Relaxed crystal structures

Li2Fe3O5 (P1), relaxed in r2SCAN+U:
{"group": "P1", "cell": {"a": 5.134, "b": 7.881, "c": 5.181, "alpha": 109.2, "beta": 100.01, "gamma": 71.14}, "sites": [["Fe", "1a", 0.995, 0.005, 0.005], ["Fe", "1a", 0.9068, 0.6986, 0.4993], ["Fe", "1a", 0.6982, 0.1038, 0.505], ["Fe", "1a", 0.5039, 0.5013, 0.5059], ["Fe", "1a", 0.3149, 0.9066, 0.5149], ["Fe", "1a", 0.0987, 0.3045, 0.5151], ["Li", "1a", 0.7993, 0.4055, 1.0076], ["Li", "1a", 0.6092, 0.792, 0.0049], ["Li", "1a", 0.3952, 0.218, 1.0126], ["Li", "1a", 0.2072, 0.6001, 0.0079], ["O", "1a", 0.9543, 0.8542, 0.2795], ["O", "1a", 0.7512, 0.2669, 0.2665], ["O", "1a", 0.5538, 0.6613, 0.2808], ["O", "1a", 0.3263, 0.0551, 0.2664], ["O", "1a", 0.1555, 0.4583, 0.2782], ["O", "1a", 0.8525, 0.5473, 0.7364], ["O", "1a", 0.6649, 0.9396, 0.7543], ["O", "1a", 0.4504, 0.3524, 0.7347], ["O", "1a", 0.2535, 0.7489, 0.7376], ["O", "1a", 0.0737, 0.1498, 0.7476]]}

Li3Fe6O10 (P1), relaxed in r2SCAN+U:
{"group": "P1", "cell": {"a": 5.121, "b": 7.893, "c": 5.217, "alpha": 109.41, "beta": 101.55, "gamma": 71.14}, "sites": [["Fe", "1a", 0.997, 0.997, 0], ["Fe", "1a", 0.8886, 0.6976, 0.4821], ["Fe", "1a", 0.6888, 0.1006, 0.4829], ["Fe", "1a", 0.4931, 0.5089, 0.5188], ["Fe", "1a", 0.3044, 0.9012, 0.5169], ["Fe", "1a", 0.0932, 0.3077, 0.5096], ["Li", "1a", 0.7831, 0.4165, 0.0015], ["Li", "1a", 0.3841, 0.2237, 0.0041], ["Li", "1a", 0.1843, 0.615, 0.0064], ["O", "1a", 0.9533, 0.8604, 0.2769], ["O", "1a", 0.7366, 0.2548, 0.2684], ["O", "1a", 0.533, 0.655, 0.288], ["O", "1a", 0.3226, 0.0639, 0.2768], ["O", "1a", 0.1387, 0.4572, 0.2712], ["O", "1a", 0.8558, 0.5411, 0.7234], ["O", "1a", 0.6604, 0.9541, 0.721], ["O", "1a", 0.4526, 0.3466, 0.7296], ["O", "1a", 0.2322, 0.7485, 0.728], ["O", "1a", 0.0522, 0.1472, 0.7341]]}

Li2Fe3O5 (P-1), relaxed in r2SCAN:
{"group": "P-1", "cell": {"a": 5.079, "b": 5.132, "c": 7.765, "alpha": 71.85, "beta": 71.45, "gamma": 81.33}, "sites": [["Li", "2i", 0.109, 0.5077, 0.2844], ["Li", "2i", 0.2937, 0.4974, 0.909], ["Fe", "1a", 0, 0, 0], ["Fe", "1h", 0.5, 0.5, 0.5], ["Fe", "2i", 0.1742, 0.0047, 0.597], ["Fe", "2i", 0.4212, 0.0096, 0.1923], ["O", "2i", 0.0522, 0.2259, 0.1567], ["O", "2i", 0.1704, 0.7454, 0.4464], ["O", "2i", 0.2591, 0.2543, 0.7419], ["O", "2i", 0.351, 0.7618, 0.0497], ["O", "2i", 0.4459, 0.2403, 0.3596]]}

Li2Fe3O5 (P1), relaxed in PBE+U:
{"group": "P1", "cell": {"a": 5.191, "b": 7.985, "c": 5.243, "alpha": 109.29, "beta": 100.2, "gamma": 71.13}, "sites": [["Fe", "1a", 0.995, 0.005, 0.005], ["Fe", "1a", 0.9086, 0.6971, 0.4973], ["Fe", "1a", 0.7007, 0.1029, 0.5046], ["Fe", "1a", 0.5057, 0.4993, 0.5027], ["Fe", "1a", 0.3157, 0.9056, 0.5152], ["Fe", "1a", 0.1008, 0.3037, 0.5165], ["Li", "1a", 0.7998, 0.4038, 0.0066], ["Li", "1a", 0.6102, 0.7916, 0.0027], ["Li", "1a", 0.3958, 0.2171, 0.012], ["Li", "1a", 0.2081, 0.6014, 0.0064], ["O", "1a", 0.9546, 0.8535, 0.2787], ["O", "1a", 0.7521, 0.2667, 0.2651], ["O", "1a", 0.5543, 0.6604, 0.2818], ["O", "1a", 0.3248, 0.0543, 0.2671], ["O", "1a", 0.1564, 0.4591, 0.2792], ["O", "1a", 0.8548, 0.5462, 0.7335], ["O", "1a", 0.6663, 0.9386, 0.7541], ["O", "1a", 0.4522, 0.352, 0.7335], ["O", "1a", 0.2559, 0.7482, 0.7354], ["O", "1a", 0.0766, 0.1497, 0.749]]}

Li2Fe3O5 (P1), relaxed in r2SCAN+U:
{"group": "P1", "cell": {"a": 5.158, "b": 7.842, "c": 5.95, "alpha": 111.44, "beta": 72.76, "gamma": 71.06}, "sites": [["Fe", "1a", 0, 0, 0], ["Fe", "1a", 0.8043, 0.4047, 0.5015], ["Fe", "1a", 0.4002, 0.2053, 0.5038], ["Fe", "1a", 1.0086, 0.0008, 0.4968], ["Fe", "1a", 0.6139, 0.8004, 0.4836], ["Fe", "1a", 0.2138, 0.5902, 0.4885], ["Li", "1a", 0.6069, 0.7914, -0.0118], ["Li", "1a", 0.2092, 0.5918, 0.9933], ["Li", "1a", 0.8003, 0.4095, 0.9953], ["Li", "1a", 0.4074, 0.2055, 0.9955], ["O", "1a", 0.8192, 0.8991, 0.25], ["O", "1a", 0.193, 0.1105, 0.2673], ["O", "1a", 0.6071, 0.3147, 0.2554], ["O", "1a", 0.9995, 0.5092, 0.2642], ["O", "1a", 0.3971, 0.7133, 0.2671], ["O", "1a", 0.21, 0.0806, 0.7371], ["O", "1a", 0.8134, 0.8922, 0.7222], ["O", "1a", 0.4152, 0.6898, 0.7231], ["O", "1a", 0.9979, 0.5048, 0.7331], ["O", "1a", 0.6222, 0.2904, 0.7251]]}

Na2Fe3O5 (P1), relaxed in r2SCAN+U:
{"group": "P1", "cell": {"a": 5.268, "b": 8.033, "c": 5.53, "alpha": 108.81, "beta": 99.7, "gamma": 70.93}, "sites": [["Fe", "1a", 0.992, 0.005, 0.005], ["Fe", "1a", 0.9001, 0.7032, 0.5098], ["Fe", "1a", 0.6964, 0.1021, 0.5058], ["Fe", "1a", 0.4995, 0.4999, 0.5051], ["Fe", "1a", 0.2999, 0.907, 0.5139], ["Fe", "1a", 0.0933, 0.3015, 0.5089], ["Na", "1a", 0.7997, 0.4042, 0.0051], ["Na", "1a", 0.5977, 0.7993, 0.0122], ["Na", "1a", 0.4022, 0.206, 0.0129], ["Na", "1a", 0.1993, 0.6027, 0.0084], ["O", "1a", 0.951, 0.8608, 0.2967], ["O", "1a", 0.7564, 0.2624, 0.2851], ["O", "1a", 0.5506, 0.6672, 0.3126], ["O", "1a", 0.3038, 0.0541, 0.2752], ["O", "1a", 0.1522, 0.4655, 0.3056], ["O", "1a", 0.8441, 0.5405, 0.7118], ["O", "1a", 0.6746, 0.9412, 0.7442], ["O", "1a", 0.4414, 0.3454, 0.7051], ["O", "1a", 0.2388, 0.7543, 0.725], ["O", "1a", 0.0658, 0.1402, 0.7312]]}

Na3Fe6O10 (P1), relaxed in r2SCAN+U:
{"group": "P1", "cell": {"a": 5.22, "b": 7.981, "c": 5.483, "alpha": 107.31, "beta": 98.98, "gamma": 70.91}, "sites": [["Fe", "1a", 0.997, 0.997, 0], ["Fe", "1a", 0.8868, 0.7052, 0.4973], ["Fe", "1a", 0.6922, 0.1043, 0.4919], ["Fe", "1a", 0.4906, 0.5131, 0.514], ["Fe", "1a", 0.3009, 0.906, 0.5068], ["Fe", "1a", 0.0942, 0.3092, 0.5021], ["Na", "1a", 0.7855, 0.4198, 0.0052], ["Na", "1a", 0.4014, 0.1989, 0.002], ["Na", "1a", 0.1905, 0.6111, 0.0029], ["O", "1a", 0.9562, 0.8792, 0.2775], ["O", "1a", 0.7581, 0.2565, 0.2863], ["O", "1a", 0.5428, 0.6671, 0.3086], ["O", "1a", 0.3304, 0.0702, 0.2986], ["O", "1a", 0.1487, 0.469, 0.2968], ["O", "1a", 0.8448, 0.5395, 0.6994], ["O", "1a", 0.6565, 0.9489, 0.7047], ["O", "1a", 0.4417, 0.3458, 0.7054], ["O", "1a", 0.2213, 0.7558, 0.7112], ["O", "1a", 0.0381, 0.1366, 0.733]]}

Na3Fe6O10 (P1), relaxed in r2SCAN+U:
{"group": "P1", "cell": {"a": 5.215, "b": 7.961, "c": 6.252, "alpha": 112.04, "beta": 75.11, "gamma": 70.99}, "sites": [["Fe", "1a", 0.003, 0.993, 0], ["Fe", "1a", 0.7892, 0.4101, 0.5096], ["Fe", "1a", 0.4071, 0.195, 0.484], ["Fe", "1a", 0.0043, 1.0011, 0.4946], ["Fe", "1a", 0.5943, 0.8031, 0.4991], ["Fe", "1a", 0.1903, 0.6056, 0.5052], ["Na", "1a", 0.1941, 0.6064, -0.0011], ["Na", "1a", 0.7924, 0.4164, -0.0016], ["Na", "1a", 0.3985, 0.2005, -0.0021], ["O", "1a", 0.7781, 0.9208, 0.2898], ["O", "1a", 0.1527, 0.1154, 0.2741], ["O", "1a", 0.589, 0.3079, 0.2789], ["O", "1a", 0.9627, 0.5286, 0.3021], ["O", "1a", 0.3671, 0.719, 0.3018], ["O", "1a", 0.226, 0.084, 0.7068], ["O", "1a", 0.8397, 0.8977, 0.7251], ["O", "1a", 0.4097, 0.6953, 0.714], ["O", "1a", 0.0428, 0.4695, 0.6871], ["O", "1a", 0.6221, 0.2862, 0.7028]]}
